Relaxed surfaces of Ag13Te (P-1)

Miller indices refer to the conventional cell with roughly a = 5.0 Å, b = 5.0 Å, c = 24.1 Å, alpha = 89.0°, beta = 90.9°, gamma = 60.4°. A slab's termination, or an adsorbate's site, needn't be the most stable one. Unless it was free, the lattice is the bulk crystal's, which may come from another functional.

A (1-10) slab (130 Ag and 10 Te atoms), relaxed in r2SCAN+rVV10:
140
Lattice="8.586 0 0 0.0033 24.1392 0 0 0 26.6328" pbc="T T F"
Ag 1.416 15.502 7.286
Ag 4.277 15.509 7.291
Ag 7.121 15.501 7.285
Ag 0.031 3.887 7.722
Ag 5.79 3.871 7.73
Ag 2.851 3.772 7.756
Ag 2.862 10.793 7.913
Ag 5.725 10.793 7.914
Ag 8.586 10.792 7.906
Te 4.528 1.404 8.03
Te 8.554 22.308 8.033
Ag 2.851 17.804 8.115
Ag 5.688 17.836 8.126
Ag 8.544 17.764 8.098
Ag 1.475 6.126 8.51
Ag 4.303 6.131 8.523
Ag 7.165 6.122 8.539
Ag 1.426 13.098 8.71
Ag 4.292 13.097 8.726
Ag 7.158 13.098 8.715
Ag 1.37 20.024 8.92
Ag 4.236 20.124 9.026
Ag 7.108 20.108 8.975
Ag 2.127 1.258 9.23
Ag 0.017 8.403 9.362
Ag 2.869 8.408 9.385
Ag 5.744 8.402 9.381
Ag 2.281 22.592 9.376
Ag 2.85 15.394 9.721
Ag 5.716 15.401 9.72
Ag 8.576 15.399 9.718
Ag 4.275 3.631 10.17
Ag 7.156 3.667 10.154
Ag 1.417 3.79 10.176
Ag 1.434 10.722 10.348
Ag 4.298 10.717 10.347
Ag 7.161 10.718 10.348
Ag 1.425 17.783 10.616
Ag 4.281 17.759 10.62
Ag 7.148 17.782 10.613
Ag 7.486 22.635 10.589
Ag 5.66 1.151 10.664
Te 0.012 1.247 10.941
Te 4.51 22.56 10.853
Ag 2.884 6.018 11.03
Ag 5.729 6.002 11.012
Ag 8.584 6.085 11.036
Ag 2.864 13.046 11.285
Ag 5.723 13.047 11.281
Ag 8.587 13.049 11.287
Ag 0.006 20.113 11.497
Ag 2.829 20.132 11.502
Ag 5.753 20.096 11.519
Ag 4.306 8.344 11.92
Ag 1.451 8.352 11.931
Ag 7.151 8.351 11.931
Ag 1.431 15.396 12.198
Ag 4.29 15.403 12.209
Ag 7.148 15.391 12.196
Ag 2.85 3.616 12.62
Ag 5.74 3.627 12.599
Ag 8.585 3.62 12.662
Ag 0.006 10.662 12.841
Ag 2.87 10.672 12.846
Ag 5.725 10.675 12.846
Ag 2.858 17.742 13.114
Ag 5.728 17.741 13.118
Ag 8.581 17.707 13.111
Ag 2.825 22.579 13.189
Te 8.551 22.443 13.28
Ag 1.474 1.096 13.443
Te 4.334 1.233 13.353
Ag 1.44 5.934 13.518
Ag 7.157 5.935 13.515
Ag 4.303 5.968 13.522
Ag 1.428 13.004 13.787
Ag 4.293 13.014 13.791
Ag 7.16 13.001 13.787
Ag 7.145 20.049 14.034
Ag 1.449 20.06 14.013
Ag 4.3 20.055 13.971
Ag 0.009 8.273 14.423
Ag 2.868 8.28 14.435
Ag 5.737 8.285 14.437
Ag 2.848 15.324 14.702
Ag 5.733 15.324 14.702
Ag 8.579 15.331 14.713
Ag 1.47 3.543 15.131
Ag 4.293 3.562 15.136
Ag 7.132 3.579 15.114
Ag 1.434 10.629 15.348
Ag 4.298 10.626 15.346
Ag 7.161 10.628 15.352
Ag 4.301 17.591 15.597
Ag 1.414 17.657 15.603
Ag 7.156 17.673 15.621
Te 4.286 22.429 15.692
Te 8.375 1.116 15.779
Ag 5.398 1.04 16.043
Ag 0.018 5.917 16.013
Ag 2.874 5.893 16.017
Ag 5.737 5.894 16.019
Ag 7.224 22.525 15.969
Ag 2.865 12.953 16.285
Ag 5.724 12.957 16.285
Ag 8.586 12.958 16.285
Ag 2.882 19.885 16.457
Ag 0.023 20.045 16.462
Ag 5.729 20.008 16.479
Ag 1.448 8.282 16.912
Ag 4.308 8.277 16.915
Ag 7.169 8.275 16.913
Ag 1.43 15.268 17.248
Ag 2.018 1.084 17.256
Ag 4.281 15.273 17.271
Ag 7.141 15.274 17.251
Ag 2.172 22.418 17.403
Ag 0.063 3.552 17.606
Ag 5.777 3.568 17.658
Ag 2.929 3.652 17.713
Ag 0.007 10.578 17.906
Ag 2.873 10.578 17.923
Ag 5.727 10.578 17.918
Ag 2.823 17.55 18.123
Ag 8.582 17.545 18.11
Ag 5.72 17.553 18.094
Ag 7.196 5.839 18.507
Ag 1.448 5.872 18.518
Ag 4.341 5.912 18.535
Te 4.33 1.367 18.6
Te 8.356 22.272 18.603
Ag 1.436 12.883 18.72
Ag 4.298 12.883 18.727
Ag 7.159 12.883 18.719
Ag 4.268 19.788 18.911
Ag 7.095 19.805 18.902
Ag 1.447 19.904 18.877
Ag 0.022 8.167 19.341
Ag 2.882 8.174 19.346
Ag 5.764 8.174 19.347

A (12-2) slab (130 Ag and 10 Te atoms), relaxed in r2SCAN+rVV10 with the first 56 atoms held:
140
Lattice="8.6466 0 0 0.8143 24.723 0 0 0 26.2293" pbc="T T F"
Ag 2.62 4.761 10.876
Ag 5.493 4.784 10.892
Ag 8.353 4.761 10.866
Ag 4.044 7.225 11.175
Ag 6.933 7.237 11.174
Ag 1.163 7.261 11.166
Ag 2.61 9.724 11.466
Ag 5.487 9.72 11.46
Ag 8.368 9.727 11.465
Te 8.402 24.278 11.62
Ag 2.644 24.384 11.588
Ag 1.166 12.209 11.755
Ag 4.049 12.208 11.758
Ag 6.927 12.208 11.757
Ag 2.612 14.692 12.048
Ag 5.49 14.691 12.047
Ag 8.373 14.691 12.05
Ag 6.896 2.515 12.218
Te 1.138 2.621 12.186
Ag 1.171 17.172 12.34
Ag 4.053 17.179 12.345
Ag 6.93 17.175 12.34
Ag 8.376 19.638 12.64
Ag 2.606 19.663 12.632
Ag 5.496 19.675 12.631
Ag 1.186 22.138 12.939
Ag 4.047 22.116 12.914
Ag 6.92 22.138 12.93
Ag 1.189 5.328 13.316
Ag 4.05 5.305 13.29
Ag 6.963 5.305 13.3
Ag 2.629 7.781 13.597
Ag 5.506 7.805 13.59
Ag 8.387 7.769 13.598
Ag 1.183 10.264 13.884
Ag 4.064 10.271 13.889
Ag 6.953 10.269 13.889
Te 3.284 0.099 14.044
Ag 6.173 0.205 14.011
Ag 2.624 12.752 14.181
Ag 5.509 12.753 14.179
Ag 8.392 12.752 14.182
Ag 1.187 15.235 14.471
Ag 4.07 15.235 14.474
Ag 6.955 15.236 14.472
Ag 2.592 3.059 14.642
Te 5.481 3.165 14.61
Ag 2.626 17.719 14.764
Ag 5.514 17.716 14.764
Ag 8.396 17.724 14.769
Ag 1.192 20.219 15.055
Ag 4.073 20.183 15.064
Ag 6.949 20.207 15.056
Ag 8.39 22.66 15.337
Ag 2.616 22.682 15.353
Ag 5.529 22.682 15.363
Te 2.104 2.442 7.114
Ag 2.584 13.635 7.278
Ag 5.47 13.635 7.278
Ag 8.346 13.638 7.275
Ag 1.136 16.073 7.476
Ag 4.021 16.064 7.481
Ag 6.893 16.077 7.478
Ag 2.564 18.496 7.763
Ag 5.431 18.506 7.774
Ag 8.322 18.487 7.768
Ag 1.082 20.894 8.119
Ag 3.971 20.909 8.093
Ag 6.869 20.908 8.117
Ag 1.116 4.611 8.364
Ag 6.927 4.561 8.388
Ag 8.397 2.138 8.504
Ag 3.984 4.267 8.458
Ag 5.437 6.825 8.726
Ag 2.633 6.839 8.772
Ag 8.341 6.899 8.762
Ag 4.041 9.25 9.027
Ag 1.167 9.251 9.025
Ag 6.906 9.252 9.028
Te 3.756 23.689 9.04
Ag 8.364 11.644 9.27
Ag 2.602 11.656 9.28
Ag 5.48 11.662 9.277
Te 5.845 2.193 9.507
Ag 1.15 14.107 9.643
Ag 4.034 14.123 9.645
Ag 6.925 14.107 9.647
Ag 2.379 1.9 9.8
Ag 2.58 16.601 9.921
Ag 5.48 16.595 9.924
Ag 8.356 16.608 9.923
Ag 6.28 24.081 9.924
Ag 1.137 19.093 10.232
Ag 4.013 19.052 10.218
Ag 6.895 19.078 10.228
Ag 5.418 21.536 10.504
Ag 2.518 21.581 10.507
Ag 8.287 21.587 10.46
Ag 2.718 5.863 15.723
Ag 8.465 5.908 15.726
Ag 5.596 5.856 15.769
Ag 1.223 8.392 16.011
Ag 4.099 8.35 15.997
Ag 6.987 8.366 16.001
Ag 7.602 3.363 16.306
Ag 2.656 10.843 16.308
Ag 5.526 10.835 16.307
Ag 8.403 10.848 16.306
Ag 2.043 0.82 16.429
Ag 1.202 13.32 16.585
Ag 4.086 13.336 16.586
Ag 6.958 13.336 16.582
Te 7.223 0.527 16.722
Ag 2.634 15.788 16.95
Ag 5.518 15.8 16.959
Ag 8.403 15.782 16.952
Te 1.48 3.754 17.189
Ag 1.195 18.194 17.202
Ag 4.069 18.193 17.205
Ag 6.976 18.192 17.201
Ag 5.541 20.545 17.467
Ag 2.603 20.605 17.457
Ag 8.445 20.618 17.504
Ag 4.671 0.582 17.726
Ag 6.955 22.882 17.841
Ag 1.252 23.177 17.772
Ag 4.12 22.833 17.866
Ag 1.265 6.535 18.136
Ag 4.154 6.55 18.111
Ag 7.013 6.535 18.112
Ag 2.672 8.947 18.466
Ag 8.452 8.937 18.456
Ag 5.56 8.957 18.462
Ag 1.215 11.379 18.748
Ag 4.1 11.371 18.753
Ag 6.99 11.367 18.751
Ag 2.652 13.808 18.952
Ag 5.536 13.805 18.954
Ag 8.413 13.809 18.952
Te 2.318 0.279 19.115

A (21-2) slab (130 Ag and 10 Te atoms), relaxed in r2SCAN+rVV10:
140
Lattice="8.6452 0 0 0.7381 24.5438 0 0 0 25.5604" pbc="T T F"
Te 0.644 1.297 7.335
Ag 2.515 3.643 7.344
Ag 8.198 3.836 7.331
Ag 5.371 3.885 7.313
Ag 1.13 8.523 7.316
Ag 4.008 8.512 7.317
Ag 6.894 8.536 7.309
Ag 2.602 13.271 7.331
Ag 5.486 13.277 7.332
Ag 8.366 13.294 7.334
Ag 4.077 17.971 7.346
Ag 1.168 18.042 7.376
Ag 6.962 18.075 7.391
Te 4.123 22.501 7.834
Ag 1.085 5.938 8.399
Ag 3.902 5.915 8.408
Ag 6.854 5.966 8.422
Ag 2.576 10.689 8.423
Ag 5.458 10.694 8.416
Ag 8.344 10.702 8.411
Ag 1.172 15.446 8.441
Ag 6.924 15.454 8.438
Ag 2.64 20.167 8.444
Ag 4.046 15.434 8.465
Ag 5.521 20.184 8.525
Ag 8.415 20.21 8.552
Ag 2.833 0.778 8.876
Ag 1.836 22.76 9.241
Ag 1.098 3.277 9.715
Ag 3.966 3.318 9.685
Ag 6.858 3.314 9.697
Ag 2.553 8.077 9.704
Ag 5.427 8.077 9.694
Ag 8.318 8.084 9.698
Ag 1.153 12.834 9.718
Ag 4.037 12.832 9.718
Ag 6.92 12.834 9.718
Ag 2.613 17.625 9.744
Ag 5.492 17.597 9.747
Ag 8.386 17.576 9.755
Ag 8.41 0.715 9.944
Te 5.327 0.807 10.116
Ag 5.077 22.477 10.478
Te 8.215 22.3 10.631
Ag 2.532 5.46 10.908
Ag 5.415 5.503 10.909
Ag 8.306 5.466 10.9
Ag 1.13 10.26 10.933
Ag 4.014 10.256 10.934
Ag 6.895 10.256 10.931
Ag 2.601 15.028 10.952
Ag 5.495 15.02 10.958
Ag 8.37 15.034 10.959
Ag 1.197 19.83 10.977
Ag 4.043 19.79 10.978
Ag 6.902 19.762 10.98
Ag 2.572 2.872 12.124
Ag 8.29 2.866 12.115
Ag 1.109 7.645 12.136
Ag 3.988 7.645 12.144
Ag 6.88 7.651 12.139
Ag 5.438 2.873 12.154
Ag 2.594 12.431 12.168
Ag 5.471 12.42 12.17
Ag 8.355 12.439 12.166
Ag 1.174 17.224 12.193
Ag 4.055 17.186 12.188
Ag 6.934 17.214 12.206
Te 1.068 0.369 12.499
Ag 3.989 0.269 12.555
Ag 1.172 21.983 13.006
Te 4.093 21.883 13.061
Ag 3.987 5.028 13.367
Ag 6.873 5.038 13.354
Ag 1.106 5.066 13.373
Ag 2.568 9.821 13.392
Ag 5.451 9.813 13.395
Ag 8.336 9.832 13.391
Ag 1.173 14.607 13.416
Ag 4.053 14.607 13.425
Ag 6.926 14.602 13.422
Ag 2.59 19.38 13.436
Ag 5.516 19.387 13.445
Ag 8.368 19.38 13.407
Ag 3.964 2.422 14.583
Ag 1.118 2.462 14.583
Ag 6.904 2.49 14.581
Ag 2.561 7.224 14.608
Ag 5.436 7.218 14.602
Ag 8.312 7.232 14.603
Ag 1.147 11.996 14.627
Ag 4.032 11.992 14.627
Ag 6.912 11.996 14.629
Ag 8.391 16.749 14.651
Ag 2.629 16.792 14.652
Ag 5.5 16.787 14.661
Te 6.33 24.496 14.93
Ag 0.823 24.319 15.083
Te 8.48 21.445 15.444
Ag 5.397 21.537 15.617
Ag 2.549 4.627 15.816
Ag 5.421 4.676 15.805
Ag 8.314 4.655 15.814
Ag 1.124 9.42 15.843
Ag 4.008 9.418 15.843
Ag 6.886 9.418 15.843
Ag 4.064 18.975 15.845
Ag 2.608 14.175 15.857
Ag 5.489 14.169 15.862
Ag 8.38 14.175 15.866
Ag 1.195 18.934 15.875
Ag 6.949 18.938 15.864
Ag 4.063 24.036 16.32
Ag 2.328 21.474 16.685
Ag 5.392 2.042 17.009
Ag 8.286 2.068 17.036
Ag 2.521 2.085 17.116
Ag 1.115 6.818 17.096
Ag 3.99 6.806 17.119
Ag 6.882 6.798 17.122
Ag 2.585 11.563 17.137
Ag 5.463 11.551 17.15
Ag 8.349 11.558 17.145
Ag 6.953 16.286 17.139
Ag 1.259 16.337 17.152
Ag 4.077 16.314 17.162
Te 1.776 24.295 17.727
Ag 3.993 4.211 18.184
Ag 6.844 4.178 18.169
Ag 1.084 4.282 18.215
Ag 2.559 8.982 18.229
Ag 5.44 8.959 18.226
Ag 8.32 8.976 18.229
Ag 1.154 13.741 18.243
Ag 4.031 13.729 18.245
Ag 5.608 18.416 18.23
Ag 8.435 18.367 18.247
Ag 2.647 18.609 18.216
Te 4.518 20.955 18.226
Ag 6.913 13.716 18.251

A (-112) slab (130 Ag and 10 Te atoms), relaxed in r2SCAN+rVV10:
140
Lattice="8.586 0 0 0.0042 24.47 0 0 0 26.4213" pbc="T T F"
Ag 4.254 6.425 7.247
Ag 1.393 6.429 7.273
Ag 7.117 6.402 7.284
Ag 5.843 20.541 7.496
Ag 0.129 20.592 7.491
Ag 3.019 20.685 7.509
Ag 5.703 8.833 7.645
Ag 8.563 8.839 7.639
Ag 2.846 8.833 7.656
Te 4.297 1.697 7.836
Ag 1.439 11.249 8.09
Ag 4.297 11.253 8.092
Ag 7.158 11.252 8.086
Te 0.247 23.313 8.352
Ag 0.033 13.682 8.502
Ag 2.896 13.681 8.506
Ag 5.755 13.682 8.5
Ag 2.988 23.438 8.844
Ag 1.877 1.562 8.922
Ag 1.498 16.115 8.906
Ag 4.353 16.122 8.917
Ag 7.211 16.107 8.909
Ag 4.105 4.202 8.999
Ag 1.278 4.297 9.105
Ag 6.976 4.251 9.122
Ag 0.088 18.526 9.291
Ag 2.936 18.58 9.317
Ag 5.823 18.542 9.362
Ag 2.801 6.662 9.673
Ag 5.637 6.676 9.654
Ag 8.511 6.72 9.666
Ag 4.441 21.046 9.841
Ag 7.286 21.031 9.849
Ag 1.563 21.112 9.868
Ag 1.403 9.174 10.119
Ag 4.262 9.169 10.12
Ag 7.116 9.176 10.116
Ag 5.419 1.961 10.366
Te 8.34 2.113 10.495
Ag 8.583 11.646 10.546
Ag 2.863 11.632 10.559
Ag 5.719 11.642 10.552
Ag 7.465 23.725 10.819
Ag 1.46 14.1 10.967
Ag 4.319 14.104 10.97
Ag 7.181 14.101 10.972
Te 4.582 23.656 11.133
Ag 0.061 16.57 11.376
Ag 2.918 16.585 11.372
Ag 5.787 16.574 11.385
Ag 2.737 4.609 11.602
Ag 5.589 4.652 11.594
Ag 8.455 4.684 11.68
Ag 4.383 19.019 11.843
Ag 7.264 19.026 11.838
Ag 1.526 19.06 11.809
Ag 1.358 7.108 12.11
Ag 4.212 7.129 12.113
Ag 7.061 7.119 12.105
Ag 0.146 21.486 12.298
Ag 2.984 21.495 12.321
Ag 5.904 21.462 12.328
Ag 2.816 9.57 12.593
Ag 5.678 9.596 12.579
Ag 8.544 9.586 12.567
Ag 1.36 2.355 12.912
Te 4.197 2.46 12.963
Ag 1.42 12.044 13.005
Ag 7.145 12.046 13.005
Ag 4.278 12.056 13.006
Ag 0.022 14.514 13.415
Ag 2.88 14.526 13.416
Ag 5.74 14.524 13.416
Te 0.102 24.11 13.458
Ag 2.939 24.215 13.509
Ag 1.484 17 13.828
Ag 7.207 16.974 13.843
Ag 4.342 16.985 13.854
Ag 1.315 5.075 14.1
Ag 4.154 5.084 14.124
Ag 6.981 5.108 14.093
Ag 0.088 19.441 14.308
Ag 2.942 19.462 14.311
Ag 5.825 19.451 14.317
Ag 2.773 7.511 14.612
Ag 5.622 7.544 14.584
Ag 8.502 7.551 14.578
Ag 4.43 21.886 14.741
Ag 7.297 21.918 14.827
Ag 1.562 21.961 14.819
Ag 1.381 9.985 15.049
Ag 4.238 10 15.046
Ag 7.099 9.996 15.036
Te 8.304 2.914 15.289
Ag 5.704 12.47 15.45
Ag 2.839 12.47 15.454
Ag 8.567 12.466 15.451
Ag 5.421 2.845 15.602
Ag 1.436 14.939 15.862
Ag 4.303 14.924 15.875
Ag 7.167 14.928 15.869
Te 4.546 24.457 15.926
Ag 7.462 0.139 16.055
Ag 0.038 17.401 16.301
Ag 2.896 17.396 16.302
Ag 5.77 17.394 16.306
Ag 2.737 5.458 16.554
Ag 5.6 5.539 16.573
Ag 8.445 5.524 16.58
Ag 1.498 19.908 16.748
Ag 4.375 19.85 16.755
Ag 7.249 19.894 16.767
Ag 1.363 7.99 17.104
Ag 4.212 8.044 17.13
Ag 7.063 8.028 17.059
Ag 3.022 22.273 17.316
Ag 5.909 22.319 17.299
Ag 0.195 22.368 17.422
Ag 2.419 0.538 17.499
Ag 8.533 10.448 17.504
Ag 2.801 10.455 17.515
Ag 5.674 10.464 17.513
Ag 1.311 3.132 17.578
Ag 1.404 12.889 17.915
Ag 4.266 12.888 17.919
Ag 7.13 12.888 17.921
Te 4.052 3.257 18.07
Ag 0.003 15.318 18.329
Ag 2.861 15.321 18.332
Ag 5.727 15.318 18.335
Te 8.584 0.403 18.585
Ag 1.454 17.737 18.766
Ag 4.322 17.731 18.782
Ag 7.183 17.737 18.777
Ag 1.28 5.885 18.912
Ag 4.17 5.978 18.931
Ag 7.043 6.029 18.925
Ag 2.907 20.142 19.148
Ag 5.769 20.168 19.137
Ag 0.046 20.145 19.175

A (1-12) slab (130 Ag and 10 Te atoms), relaxed in r2SCAN+rVV10:
140
Lattice="8.586 0 0 0.0024 24.8332 0 0 0 26.4715" pbc="T T F"
Te 4.382 1.278 7.222
Ag 0.011 3.801 7.22
Ag 2.833 3.66 7.251
Ag 5.783 3.702 7.257
Ag 1.434 8.419 7.58
Ag 4.296 8.426 7.578
Ag 7.16 8.424 7.579
Ag 2.859 13.158 7.94
Ag 5.724 13.159 7.937
Ag 8.584 13.182 7.944
Ag 1.386 17.937 8.326
Ag 4.264 17.853 8.296
Ag 7.131 17.938 8.321
Ag 1.465 5.763 8.494
Ag 4.298 5.78 8.486
Ag 7.147 5.775 8.5
Ag 0.004 10.519 8.829
Ag 5.727 10.509 8.848
Ag 2.864 10.506 8.85
Te 4.177 22.402 8.987
Ag 4.293 15.239 9.229
Ag 1.434 15.257 9.202
Ag 7.144 15.262 9.203
Ag 2.751 0.422 9.414
Ag 1.416 3.032 9.559
Ag 4.283 3.043 9.606
Ag 7.17 3.029 9.565
Ag 2.829 19.977 9.57
Ag 5.675 20.012 9.58
Ag 8.528 20.001 9.62
Ag 5.604 0.463 9.718
Te 8.516 0.421 9.822
Ag 0.007 7.809 9.933
Ag 2.863 7.804 9.939
Ag 5.732 7.813 9.937
Ag 6.659 22.635 10.119
Ag 1.429 12.558 10.297
Ag 4.295 12.56 10.3
Ag 7.157 12.56 10.296
Ag 2.85 17.317 10.663
Ag 5.712 17.347 10.664
Ag 8.568 17.287 10.663
Ag 5.729 5.115 10.941
Ag 0.005 5.138 10.961
Ag 2.866 5.099 10.951
Ag 1.431 9.898 11.329
Ag 4.296 9.892 11.322
Ag 7.162 9.899 11.326
Ag 3.007 22.097 11.55
Ag 2.857 14.659 11.696
Ag 5.728 14.673 11.692
Ag 8.584 14.667 11.697
Te 0.092 21.903 11.814
Ag 0.001 2.394 11.993
Ag 2.857 2.407 11.963
Ag 5.752 2.455 11.979
Ag 1.446 19.393 12.049
Ag 4.283 19.421 12.034
Ag 7.116 19.423 12.071
Ag 1.496 24.634 12.184
Ag 1.443 7.198 12.347
Ag 4.298 7.199 12.343
Ag 7.154 7.203 12.346
Te 4.388 24.708 12.339
Ag 0.001 11.986 12.72
Ag 2.868 11.975 12.717
Ag 5.722 11.983 12.715
Ag 4.291 16.738 13.085
Ag 1.423 16.765 13.096
Ag 7.153 16.776 13.1
Ag 1.439 4.493 13.371
Ag 4.3 4.53 13.386
Ag 7.168 4.503 13.375
Ag 0.005 9.283 13.752
Ag 2.87 9.286 13.757
Ag 5.723 9.293 13.754
Ag 1.438 14.065 14.125
Ag 4.293 14.07 14.129
Ag 7.148 14.07 14.125
Te 4.206 21.393 14.133
Ag 7.097 21.468 14.287
Ag 1.475 1.846 14.401
Ag 4.308 1.848 14.438
Ag 7.145 1.876 14.422
Ag 2.839 18.814 14.492
Ag 0.005 18.875 14.479
Ag 5.734 18.862 14.509
Te 8.501 24.198 14.657
Ag 0.007 6.601 14.775
Ag 2.864 6.596 14.779
Ag 5.734 6.61 14.776
Ag 5.587 24.004 14.922
Ag 1.429 11.369 15.145
Ag 4.295 11.376 15.15
Ag 7.161 11.37 15.143
Ag 8.587 16.13 15.511
Ag 2.862 16.154 15.531
Ag 5.726 16.17 15.52
Ag 2.879 3.921 15.807
Ag 0.024 3.982 15.809
Ag 5.741 3.952 15.809
Ag 1.435 8.708 16.175
Ag 4.296 8.708 16.172
Ag 7.162 8.711 16.174
Ag 1.935 23.467 16.353
Ag 2.86 13.455 16.534
Ag 5.728 13.464 16.532
Ag 8.584 13.459 16.538
Te 0.075 20.847 16.649
Ag 2.988 20.805 16.754
Ag 0.063 1.268 16.851
Ag 2.916 1.257 16.891
Ag 5.762 1.292 16.901
Ag 1.421 18.239 16.906
Ag 4.308 18.225 16.865
Ag 7.175 18.236 16.912
Ag 5.84 20.847 17.058
Ag 4.299 6.029 17.242
Ag 1.448 6.007 17.268
Ag 7.157 6.011 17.27
Te 4.416 23.7 17.485
Ag 0.001 10.749 17.643
Ag 2.864 10.76 17.624
Ag 5.727 10.762 17.621
Ag 1.444 15.493 17.972
Ag 4.293 15.489 17.986
Ag 7.126 15.505 17.977
Ag 7.205 3.331 18.146
Ag 1.461 3.33 18.15
Ag 4.327 3.415 18.176
Ag 0.007 8.086 18.527
Ag 2.867 8.11 18.535
Ag 5.732 8.11 18.531
Ag 1.432 12.844 18.893
Ag 4.295 12.842 18.894
Ag 7.157 12.85 18.892
Ag 2.808 17.567 19.214
Ag 5.759 17.609 19.221
Te 4.209 19.991 19.249
Ag 8.58 17.468 19.252

A (120) slab (130 Ag and 10 Te atoms), relaxed in r2SCAN+rVV10 with the first 45 atoms held:
140
Lattice="8.6466 0 0 0.7749 24.1268 0 0 0 26.2372" pbc="T T F"
Ag 2.587 15.717 11.456
Ag 5.475 15.714 11.455
Ag 8.357 15.72 11.462
Ag 2.61 8.64 11.586
Ag 5.487 8.637 11.58
Ag 8.368 8.643 11.586
Ag 1.153 18.107 12.243
Ag 4.033 18.07 12.244
Ag 6.91 18.095 12.241
Te 4.059 22.82 12.177
Ag 6.947 22.93 12.167
Ag 1.166 11.015 12.369
Ag 4.049 11.014 12.371
Ag 6.927 11.014 12.371
Ag 4.05 3.944 12.485
Ag 6.963 3.943 12.495
Ag 1.189 3.961 12.515
Ag 8.35 20.442 13.01
Ag 2.577 20.46 13.031
Ag 5.49 20.459 13.04
Ag 2.612 13.389 13.155
Ag 5.49 13.389 13.154
Ag 8.373 13.388 13.156
Te 5.481 1.583 13.348
Ag 2.629 6.308 13.284
Ag 5.506 6.333 13.281
Ag 8.387 6.296 13.282
Ag 2.592 1.473 13.358
Ag 1.171 15.76 13.939
Ag 4.053 15.766 13.946
Ag 6.93 15.763 13.939
Ag 1.183 8.683 14.063
Ag 4.064 8.689 14.07
Ag 6.953 8.686 14.069
Ag 2.606 18.141 14.725
Ag 8.376 18.116 14.728
Ag 5.496 18.153 14.726
Te 8.402 22.866 14.661
Ag 2.644 22.976 14.651
Ag 2.624 11.06 14.854
Ag 5.509 11.061 14.852
Ag 8.392 11.06 14.855
Ag 2.659 3.989 14.978
Ag 5.532 4.007 14.998
Ag 8.393 3.99 14.969
Te 3.775 22.511 7.194
Ag 1.062 17.922 7.346
Ag 3.958 17.896 7.337
Ag 6.829 17.948 7.345
Ag 1.156 10.944 7.489
Ag 4.039 10.94 7.493
Ag 6.922 10.945 7.492
Ag 1.167 4.015 7.616
Ag 6.984 4.022 7.613
Ag 3.984 3.909 7.655
Ag 2.461 20.249 8.018
Ag 5.375 20.306 7.989
Te 5.612 1.611 8.078
Ag 8.249 20.233 8.067
Ag 2.598 13.286 8.173
Ag 5.474 13.285 8.176
Ag 8.357 13.292 8.166
Ag 2.632 6.267 8.315
Ag 5.479 6.295 8.298
Ag 8.363 6.292 8.323
Ag 1.146 15.601 8.916
Ag 4.031 15.613 8.925
Ag 6.907 15.608 8.909
Ag 1.169 8.593 9.033
Ag 4.042 8.598 9.046
Ag 6.931 8.599 9.043
Ag 3.077 1.269 9.051
Ag 5.542 22.911 9.333
Te 8.349 22.704 9.619
Ag 2.613 22.86 9.71
Ag 2.546 17.992 9.758
Ag 5.437 18.013 9.754
Ag 8.317 17.956 9.773
Ag 2.599 10.945 9.906
Ag 5.484 10.945 9.906
Ag 8.37 10.944 9.906
Ag 8.348 3.89 10.037
Ag 2.591 3.908 10.057
Ag 5.476 3.888 10.054
Ag 3.978 20.361 10.517
Ag 6.837 20.388 10.54
Ag 1.119 20.379 10.566
Ag 6.729 1.382 10.726
Ag 1.157 13.34 10.674
Ag 4.039 13.346 10.674
Ag 6.926 13.34 10.672
Ag 1.165 6.317 10.798
Ag 4.051 6.262 10.797
Ag 6.93 6.269 10.795
Te 1.047 1.496 10.926
Ag 1.175 20.486 15.523
Ag 4.039 20.514 15.489
Ag 6.924 20.489 15.509
Ag 1.172 13.422 15.641
Ag 4.059 13.417 15.642
Ag 6.942 13.42 15.64
Ag 6.911 1.526 15.83
Ag 4.082 6.341 15.772
Ag 1.202 6.407 15.755
Ag 6.972 6.362 15.766
Te 1.167 1.673 15.894
Ag 3.973 1.486 16.186
Ag 2.608 15.814 16.402
Ag 5.495 15.819 16.401
Ag 8.371 15.824 16.405
Ag 2.646 8.784 16.532
Ag 5.52 8.771 16.53
Ag 8.401 8.793 16.533
Ag 6.455 23.153 16.621
Ag 1.162 18.138 17.265
Ag 4.048 18.151 17.275
Ag 6.886 18.17 17.278
Te 3.833 22.804 17.342
Ag 1.189 11.141 17.399
Ag 4.072 11.137 17.412
Ag 6.941 11.138 17.407
Ag 4.129 4.075 17.53
Ag 7.039 4.122 17.512
Ag 1.259 4.161 17.461
Ag 5.525 20.549 17.904
Ag 2.526 20.407 17.97
Ag 8.345 20.419 17.955
Ag 2.622 13.46 18.139
Ag 5.503 13.468 18.138
Ag 8.383 13.464 18.136
Ag 8.433 6.443 18.248
Te 5.731 1.837 18.338
Ag 2.678 6.43 18.258
Ag 5.546 6.452 18.258
Ag 1.178 15.801 18.821
Ag 4.057 15.809 18.817
Ag 6.938 15.816 18.815
Ag 1.219 8.779 18.944
Ag 4.095 8.784 18.949
Ag 6.981 8.786 18.948
